Relaxed structures: I41/amd ZrSiO4(110) on P42/mnm FeGa3(101)

2 cells of ZrSiO4(110) on 1 of FeGa3(101), with [001] along [010]; the film is strained by +3.0% and −4.4% in the plane and +1.6% along its normal. The learned potential PET-MAD placed the film on the substrate, for up to three pairs of terminations. DFT then relaxed up to 6 Å on each side of the interface, with the rest of the substrate held and the rest of the film rigid, and the same atoms of each slab alone.

The interface (20 Fe, 60 Ga, 64 O, 16 Si and 16 Zr atoms), relaxed in r2SCAN+rVV10:
176
Lattice="6.1677 0 0 0 8.9322 0 0 0 56" pbc="T T F"
Ga 3.166 2.807 7.467
Ga 5.2 1.159 7.613
Ga 3.972 5.5 7.687
Fe 2.162 4.585 8.785
Fe 0.869 0.269 8.861
Ga 0.863 2.662 9.001
Ga 2.048 7.112 8.96
Ga 6.16 5.362 9.143
Ga 3.056 0.81 9.433
Ga 5.235 7.924 9.701
Ga 4.065 3.527 9.957
Fe 4.041 5.962 10.117
Fe 5.197 1.483 10.176
Ga 0.935 0.353 11.232
Ga 2.053 4.872 11.161
Ga 3.085 7.429 11.641
Ga 0.002 2.959 11.677
Ga 5.233 5.558 12.103
Ga 4.026 1.07 12.152
Fe 0.966 4.421 13.207
Fe 2.118 8.887 13.207
Ga 2.126 2.39 13.542
Ga 0.958 6.856 13.542
Ga 0 0.622 13.906
Ga 3.084 5.088 13.906
Ga 5.21 3.32 14.27
Ga 4.042 7.786 14.27
Fe 4.05 1.289 14.604
Fe 5.202 5.755 14.604
Ga 2.126 0.176 15.655
Ga 0.958 4.642 15.655
Ga 3.084 2.751 16.136
Ga 0 7.217 16.136
Ga 5.21 0.86 16.617
Ga 4.042 5.326 16.617
Fe 2.118 4.214 17.668
Fe 0.966 8.68 17.668
Ga 0.958 2.183 18.003
Ga 2.126 6.649 18.003
Ga 3.084 0.415 18.367
Ga 0 4.881 18.367
Ga 4.042 3.112 18.731
Ga 5.21 7.579 18.731
Fe 5.202 1.082 19.066
Fe 4.05 5.548 19.066
Ga 2.126 4.435 20.116
Ga 0.958 8.901 20.116
Ga 0 2.544 20.598
Ga 3.084 7.01 20.598
Ga 4.042 0.653 21.079
Ga 5.21 5.119 21.079
Fe 0.966 4.006 22.129
Fe 2.118 8.472 22.129
Ga 2.126 1.976 22.464
Ga 0.958 6.442 22.464
Ga 0 0.207 22.828
Ga 3.084 4.673 22.828
Ga 5.21 2.905 23.192
Ga 4.042 7.371 23.192
Fe 4.05 0.875 23.527
Fe 5.202 5.341 23.527
Ga 0.955 4.239 24.554
Ga 2.141 8.684 24.629
Ga 2.983 2.381 24.935
Ga 6.161 6.856 25.071
Ga 4.027 4.94 25.535
Ga 5.216 0.458 25.6
Fe 2.12 3.82 26.552
Fe 0.968 8.273 26.658
Ga 0.972 1.799 27.001
Ga 0.115 4.815 27.057
Ga 2.332 6.311 27.195
Ga 3.923 2.527 27.306
Ga 3.149 8.848 27.416
Fe 4.183 4.967 27.96
Ga 5.187 7.162 28.043
Fe 5.229 0.77 28.148
Ga 2.334 3.921 28.934
Ga 5.497 3.308 28.994
Ga 1.127 8.603 28.993
O 4.611 0.671 30.095
O 2.34 2.368 30.118
O 5.474 6.834 30.13
O 1.562 5.151 30.188
Si 3.485 1.505 30.929
Zr 0.382 1.476 30.993
Si 0.413 6.002 30.978
Zr 3.525 5.981 30.983
O 4.581 2.365 31.814
O 2.421 0.707 31.879
O 5.474 5.162 31.851
O 1.533 6.824 31.853
O 3.078 4.575 32.436
O 3.948 7.401 32.445
O 6.144 0.113 32.493
O 0.851 2.933 32.456
Zr 5.051 3.737 33.337
Si 1.965 3.75 33.318
Zr 1.969 8.227 33.34
Si 5.044 8.207 33.345
O 3.961 0.108 34.225
O 3.056 2.915 34.195
O 0.889 4.594 34.201
O 6.13 7.365 34.212
O 1.515 0.679 34.846
O 5.502 2.349 34.837
O 4.595 5.141 34.836
O 2.422 6.819 34.838
Si 0.425 1.515 35.712
Zr 3.509 1.516 35.709
Zr 0.425 5.982 35.709
Si 3.508 5.981 35.712
O 5.495 0.69 36.589
O 1.52 2.342 36.589
O 2.411 5.156 36.589
O 4.604 6.808 36.589
O 3.063 0.109 37.205
O 3.954 2.923 37.204
O 6.147 4.575 37.205
O 0.87 7.389 37.204
Si 5.051 3.748 38.082
Zr 1.969 3.75 38.086
Si 1.967 8.214 38.082
Zr 5.052 8.216 38.086
O 0.872 0.102 38.965
O 6.146 2.926 38.964
O 3.956 4.568 38.965
O 3.062 7.393 38.964
O 4.604 0.694 39.578
O 2.414 2.334 39.575
O 1.52 5.16 39.578
O 5.498 6.801 39.575
Zr 0.425 1.516 40.456
Si 3.508 1.515 40.459
Si 0.425 5.981 40.459
Zr 3.509 5.982 40.456
O 2.411 0.69 41.337
O 4.604 2.342 41.337
O 5.495 5.156 41.337
O 1.52 6.808 41.337
O 6.147 0.109 41.953
O 0.87 2.923 41.951
O 3.063 4.575 41.953
O 3.954 7.389 41.951
Si 1.967 3.748 42.83
Zr 5.052 3.75 42.833
Zr 1.969 8.216 42.833
Si 5.051 8.214 42.83
O 3.957 0.106 43.709
O 3.062 2.923 43.707
O 0.873 4.572 43.709
O 6.146 7.389 43.707
O 1.518 0.693 44.325
O 5.499 2.337 44.324
O 4.602 5.159 44.325
O 2.416 6.803 44.324
Si 0.426 1.517 45.193
Zr 3.509 1.517 45.209
Zr 0.425 5.983 45.209
Si 3.51 5.983 45.193
O 5.51 0.647 46.058
O 1.509 2.393 46.051
O 2.427 5.113 46.058
O 4.593 6.859 46.051
O 2.952 0.234 46.743
O 4.064 2.806 46.738
O 6.036 4.7 46.743
O 0.98 7.272 46.738
Zr 1.974 3.748 47.501
Zr 5.058 8.214 47.501
Si 5.054 3.749 47.71
Si 1.97 8.215 47.71
O 0.215 3.174 48.506
O 3.726 4.319 48.511
O 3.299 7.64 48.506
O 0.642 8.785 48.511

The strained slab of I41/amd ZrSiO4(110) alone (64 O, 16 Si and 16 Zr atoms), relaxed in r2SCAN+rVV10:
96
Lattice="6.1677 0 0 0 8.9322 0 0 0 32" pbc="T T F"
O 4.886 1.003 6.778
O 2.234 2.17 6.774
O 1.803 5.468 6.778
O 5.318 6.636 6.774
Si 3.56 1.589 7.57
Si 0.477 6.055 7.57
Zr 0.477 1.589 7.765
Zr 3.56 6.055 7.765
O 2.572 0.648 8.539
O 4.549 2.537 8.533
O 5.656 5.114 8.539
O 1.465 7.003 8.533
O 0.021 0.227 9.219
O 0.931 2.955 9.216
O 3.105 4.693 9.219
O 4.015 7.421 9.216
Si 2.018 3.823 10.078
Zr 5.102 3.823 10.063
Zr 2.018 8.289 10.063
Si 5.102 8.289 10.078
O 4.014 0.184 10.95
O 3.106 2.993 10.947
O 0.931 4.65 10.95
O 0.022 7.459 10.947
O 1.567 0.759 11.562
O 5.553 2.417 11.56
O 4.651 5.225 11.562
O 2.469 6.883 11.56
Si 0.476 1.589 12.441
Zr 3.56 1.59 12.438
Zr 0.477 6.056 12.438
Si 3.56 6.055 12.441
O 5.546 0.764 13.319
O 1.572 2.416 13.319
O 2.462 5.23 13.319
O 4.656 6.882 13.319
O 3.115 0.183 13.934
O 4.005 2.997 13.933
O 0.031 4.649 13.934
O 0.921 7.463 13.933
Zr 2.02 3.824 14.815
Si 5.102 3.821 14.812
Si 2.018 8.287 14.812
Zr 5.104 8.29 14.815
O 0.924 0.175 15.694
O 0.03 3 15.693
O 4.008 4.642 15.694
O 3.113 7.466 15.693
O 4.655 0.768 16.307
O 2.466 2.408 16.305
O 1.572 5.234 16.307
O 5.55 6.874 16.305
Zr 0.477 1.59 17.185
Si 3.56 1.589 17.189
Si 0.476 6.055 17.189
Zr 3.56 6.056 17.185
O 2.462 0.764 18.066
O 4.656 2.416 18.066
O 5.546 5.23 18.066
O 1.572 6.882 18.066
O 0.031 0.183 18.682
O 0.921 2.997 18.68
O 3.115 4.649 18.682
O 4.005 7.463 18.68
Si 2.018 3.821 19.559
Zr 5.104 3.824 19.562
Zr 2.02 8.29 19.562
Si 5.102 8.287 19.559
O 4.009 0.179 20.438
O 3.113 2.997 20.436
O 0.925 4.645 20.438
O 0.029 7.463 20.436
O 1.569 0.766 21.054
O 5.551 2.411 21.053
O 4.653 5.233 21.054
O 2.467 6.877 21.053
Si 0.477 1.591 21.922
Zr 3.561 1.591 21.938
Zr 0.477 6.057 21.938
Si 3.561 6.057 21.922
O 5.562 0.721 22.787
O 1.56 2.467 22.78
O 2.478 5.187 22.787
O 4.644 6.933 22.78
O 3.003 0.308 23.472
O 4.115 2.88 23.468
O 6.087 4.774 23.472
O 1.031 7.346 23.468
Zr 2.025 3.822 24.23
Zr 5.109 8.288 24.23
Si 5.105 3.823 24.439
Si 2.022 8.289 24.439
O 0.267 3.248 25.235
O 3.777 4.393 25.24
O 3.351 7.714 25.235
O 0.693 8.859 25.24

The interface (20 Fe, 60 Ga, 64 O, 16 Si and 16 Zr atoms), relaxed in r2SCAN+rVV10:
176
Lattice="6.1677 0 0 0 8.9322 0 0 0 56" pbc="T T F"
Ga 2.945 5.774 7.268
Ga 4.331 8.313 7.486
Ga 5.029 3.736 7.621
Fe 3.95 1.659 7.845
Fe 5.17 6.125 7.829
Ga 0.908 5.13 8.791
Ga 2.201 0.602 8.856
Ga 2.822 3.223 9.121
Ga 0.175 7.689 9.13
Ga 5.249 1.295 9.683
Ga 4.047 5.773 9.8
Fe 0.976 0.174 10.794
Fe 2.097 4.646 10.813
Ga 0.931 2.624 11.152
Ga 2.109 7.077 11.161
Ga 3.099 0.856 11.499
Ga 6.156 5.31 11.51
Ga 4.009 3.499 11.814
Ga 5.226 7.978 11.834
Fe 5.213 1.493 12.193
Fe 4.041 5.963 12.199
Ga 0.958 0.384 13.253
Ga 2.126 4.85 13.253
Ga 0 2.959 13.734
Ga 3.084 7.425 13.734
Ga 4.042 1.068 14.215
Ga 5.21 5.534 14.215
Fe 0.966 4.421 15.266
Fe 2.118 8.887 15.266
Ga 2.126 2.39 15.601
Ga 0.958 6.856 15.601
Ga 0 0.622 15.965
Ga 3.084 5.088 15.965
Ga 5.21 3.32 16.329
Ga 4.042 7.786 16.329
Fe 4.05 1.289 16.663
Fe 5.202 5.755 16.663
Ga 2.126 0.176 17.714
Ga 0.958 4.642 17.714
Ga 3.084 2.751 18.195
Ga 0 7.217 18.195
Ga 5.21 0.86 18.676
Ga 4.042 5.326 18.676
Fe 2.118 4.214 19.727
Fe 0.966 8.68 19.727
Ga 0.958 2.183 20.062
Ga 2.126 6.649 20.062
Ga 3.084 0.415 20.426
Ga 0 4.881 20.426
Ga 4.042 3.112 20.79
Ga 5.21 7.579 20.79
Fe 5.202 1.082 21.125
Fe 4.05 5.548 21.125
Ga 2.126 4.435 22.175
Ga 0.958 8.901 22.175
Ga 0 2.544 22.657
Ga 3.084 7.01 22.657
Ga 4.042 0.653 23.138
Ga 5.21 5.119 23.138
Fe 0.979 3.998 24.2
Fe 2.121 8.476 24.197
Ga 0.98 6.441 24.527
Ga 2.126 1.973 24.569
Ga 6.166 0.215 24.9
Ga 3.106 4.65 24.888
Ga 5.224 2.892 25.227
Ga 3.996 7.35 25.225
Fe 5.232 5.333 25.535
Fe 4.024 0.885 25.617
Ga 1.015 4.204 26.63
Ga 2.139 8.7 26.724
Ga 6.004 6.897 27.021
Ga 3.291 2.406 27.208
Ga 5.067 0.363 27.624
Ga 4.23 4.892 27.651
Ga 2.357 6.492 28.579
Fe 0.699 8.31 28.564
Fe 2.298 3.925 28.684
Ga 0.988 1.836 28.765
Ga 0.206 5.149 29.083
O 3.595 3.969 30.29
O 3.163 7.06 30.322
O 5.986 2.37 30.363
O 0.853 8.697 30.477
Si 4.866 3.281 31.097
Si 1.993 7.793 31.211
Zr 5.115 7.805 31.199
Zr 1.808 3.333 31.258
O 5.975 4.188 31.977
O 0.852 6.892 32.01
O 3.854 2.46 32.1
O 3.065 8.624 32.102
O 5.439 0.222 32.711
O 1.44 1.887 32.705
O 2.313 4.753 32.687
O 4.569 6.388 32.662
Si 3.445 5.573 33.538
Si 0.353 1.071 33.58
Zr 3.442 1.093 33.583
Zr 0.334 5.533 33.552
O 5.432 1.913 34.445
O 4.521 4.715 34.413
O 2.363 6.409 34.42
O 1.44 0.241 34.456
O 2.987 2.485 35.073
O 0.805 4.146 35.053
O 6.065 6.942 35.054
O 3.894 8.623 35.075
Si 1.896 3.315 35.939
Zr 4.98 3.316 35.936
Zr 1.897 7.782 35.936
Si 4.98 7.781 35.939
O 0.799 2.49 36.817
O 2.992 4.142 36.817
O 3.882 6.956 36.817
O 6.076 8.608 36.817
O 2.341 0.257 37.431
O 4.535 1.909 37.433
O 5.425 4.723 37.431
O 1.451 6.375 37.433
Zr 0.356 1.084 38.313
Si 3.438 1.082 38.31
Si 0.354 5.548 38.31
Zr 3.44 5.551 38.313
O 4.533 0.261 39.192
O 2.344 1.902 39.192
O 1.45 4.727 39.192
O 5.428 6.368 39.192
O 6.075 2.494 39.805
O 3.886 4.135 39.803
O 2.992 6.96 39.805
O 0.802 8.601 39.803
Zr 1.897 3.316 40.683
Si 4.98 3.315 40.687
Si 1.896 7.781 40.687
Zr 4.98 7.782 40.683
O 3.882 2.49 41.564
O 6.076 4.142 41.564
O 0.799 6.956 41.564
O 2.992 8.608 41.564
O 5.425 0.257 42.178
O 1.451 1.909 42.18
O 2.341 4.723 42.178
O 4.535 6.375 42.18
Si 0.354 1.082 43.057
Zr 3.44 1.084 43.061
Si 3.438 5.548 43.057
Zr 0.356 5.551 43.061
O 1.449 0.257 43.934
O 5.429 1.906 43.937
O 4.533 4.723 43.934
O 2.345 6.372 43.937
O 2.989 2.493 44.552
O 0.803 4.137 44.551
O 6.073 6.959 44.552
O 3.887 8.603 44.551
Si 1.897 3.317 45.42
Zr 4.981 3.317 45.436
Zr 1.897 7.783 45.436
Si 4.981 7.783 45.42
O 0.814 2.447 46.286
O 2.98 4.193 46.278
O 3.898 6.913 46.286
O 6.064 8.659 46.278
O 2.451 0.14 46.966
O 4.423 2.034 46.97
O 5.535 4.606 46.966
O 1.34 6.5 46.97
Zr 0.361 1.082 47.728
Zr 3.445 5.548 47.728
Si 3.442 1.083 47.937
Si 0.358 5.549 47.937
O 4.771 0.508 48.733
O 2.113 1.653 48.738
O 1.687 4.974 48.733
O 5.197 6.119 48.738

The interface (20 Fe, 60 Ga, 64 O, 16 Si and 16 Zr atoms), relaxed in r2SCAN+rVV10:
176
Lattice="6.1677 0 0 0 8.9322 0 0 0 56" pbc="T T F"
Ga 0.41 5.141 6.867
Ga 2.869 2.902 7.086
Ga 4.122 5.48 7.498
Fe 2.047 4.749 8.431
Fe 0.893 0.374 8.739
Ga 0.744 2.756 8.729
Ga 2.091 7.236 8.705
Ga 3.16 0.93 8.887
Ga 0.026 5.476 9.444
Ga 5.147 8.011 9.407
Ga 4.041 3.53 9.579
Fe 5.256 1.493 9.87
Fe 4.001 5.986 9.893
Ga 1.009 0.386 11.001
Ga 2.151 4.838 10.966
Ga 3.062 7.458 11.397
Ga 6.135 2.969 11.451
Ga 4.039 1.075 11.877
Ga 5.172 5.582 11.938
Fe 0.966 4.421 12.973
Fe 2.118 8.887 12.973
Ga 2.126 2.39 13.308
Ga 0.958 6.856 13.308
Ga 0 0.622 13.672
Ga 3.084 5.088 13.672
Ga 5.21 3.32 14.036
Ga 4.042 7.786 14.036
Fe 4.05 1.289 14.371
Fe 5.202 5.755 14.371
Ga 2.126 0.176 15.421
Ga 0.958 4.642 15.421
Ga 3.084 2.751 15.902
Ga 0 7.217 15.902
Ga 5.21 0.86 16.384
Ga 4.042 5.326 16.384
Fe 2.118 4.214 17.434
Fe 0.966 8.68 17.434
Ga 0.958 2.183 17.769
Ga 2.126 6.649 17.769
Ga 3.084 0.415 18.133
Ga 0 4.881 18.133
Ga 4.042 3.112 18.497
Ga 5.21 7.579 18.497
Fe 5.202 1.082 18.832
Fe 4.05 5.548 18.832
Ga 2.126 4.435 19.883
Ga 0.958 8.901 19.883
Ga 0 2.544 20.364
Ga 3.084 7.01 20.364
Ga 4.042 0.653 20.845
Ga 5.21 5.119 20.845
Fe 0.966 4.006 21.895
Fe 2.118 8.472 21.895
Ga 2.126 1.976 22.23
Ga 0.958 6.442 22.23
Ga 0 0.207 22.594
Ga 3.084 4.673 22.594
Ga 5.21 2.905 22.958
Ga 4.042 7.371 22.958
Fe 4.05 0.875 23.293
Fe 5.202 5.341 23.293
Ga 1.002 4.181 24.339
Ga 2.127 8.644 24.393
Ga 3.088 2.291 24.848
Ga 0.057 6.686 24.928
Ga 5.186 0.412 25.19
Ga 4.047 4.859 25.316
Fe 2.145 3.707 26.377
Fe 0.855 8.249 26.466
Ga 1.105 1.717 26.876
Ga 2.203 6.196 26.893
Ga 0.006 4.233 26.951
Ga 3.055 8.744 27.293
Fe 5.365 0.322 27.461
Ga 4.069 2.457 27.571
Fe 4.113 4.89 27.725
Ga 5.096 6.962 27.717
Ga 2.142 4.218 28.899
Ga 6.112 1.048 29.429
Ga 5.601 4.741 29.502
O 2.869 1.957 30.642
O 2.212 7.715 30.647
O 5.883 6.292 30.687
O 5.222 3.513 30.893
Si 0.954 7.066 31.47
Zr 1.024 2.606 31.59
Si 4.013 2.633 31.564
Zr 3.941 7.066 31.622
O 6.034 7.97 32.334
O 5.063 1.713 32.435
O 1.984 6.191 32.434
O 2.952 3.477 32.499
O 1.402 1.196 33.054
O 0.495 3.993 33.106
O 4.443 5.689 33.066
O 3.578 8.44 33.069
Si 2.483 0.363 33.941
Zr 5.577 0.371 33.916
Si 5.548 4.84 33.937
Zr 2.447 4.835 33.965
O 3.567 1.195 34.809
O 4.464 4.016 34.824
O 0.458 5.688 34.816
O 1.386 8.456 34.794
O 6.017 1.769 35.427
O 2.918 6.242 35.442
O 5.1 7.906 35.428
O 2.025 3.442 35.456
Si 0.929 2.605 36.314
Zr 4.014 2.604 36.311
Zr 0.93 7.07 36.311
Si 4.013 7.071 36.314
O 2.025 1.778 37.191
O 6 3.43 37.191
O 5.109 6.244 37.191
O 2.916 7.896 37.191
O 4.458 1.197 37.806
O 3.568 4.011 37.807
O 1.375 5.663 37.806
O 0.484 8.477 37.807
Zr 2.473 0.369 38.688
Si 5.556 0.372 38.685
Si 2.472 4.838 38.685
Zr 5.557 4.836 38.688
O 0.483 1.193 39.566
O 1.377 4.018 39.567
O 3.567 5.66 39.566
O 4.461 8.484 39.567
O 2.919 1.786 40.178
O 5.109 3.426 40.18
O 6.003 6.252 40.178
O 2.025 7.892 40.18
Zr 0.93 2.604 41.058
Si 4.013 2.605 41.061
Si 0.929 7.071 41.061
Zr 4.014 7.07 41.058
O 5.109 1.778 41.939
O 2.916 3.43 41.939
O 2.025 6.244 41.939
O 6 7.896 41.939
O 1.375 1.197 42.553
O 0.484 4.011 42.555
O 4.458 5.663 42.553
O 3.568 8.477 42.555
Si 2.472 0.372 43.432
Zr 5.557 0.369 43.435
Zr 2.473 4.836 43.435
Si 5.556 4.838 43.432
O 3.567 1.197 44.309
O 4.462 4.014 44.311
O 0.483 5.663 44.309
O 1.378 8.48 44.311
O 6.004 1.783 44.926
O 2.023 3.427 44.927
O 2.92 6.249 44.926
O 5.106 7.893 44.927
Si 0.93 2.603 45.795
Zr 4.014 2.603 45.811
Zr 0.93 7.069 45.811
Si 4.014 7.069 45.795
O 2.014 1.726 46.653
O 6.015 3.473 46.66
O 5.097 6.193 46.653
O 2.931 7.939 46.66
O 4.568 1.314 47.34
O 3.457 3.886 47.345
O 1.485 5.78 47.34
O 0.373 8.352 47.345
Zr 2.478 0.372 48.103
Zr 5.562 4.838 48.103
Si 5.559 0.371 48.312
Si 2.475 4.837 48.312
O 0.72 0.946 49.108
O 1.147 4.267 49.113
O 3.804 5.412 49.108
O 4.231 8.733 49.113
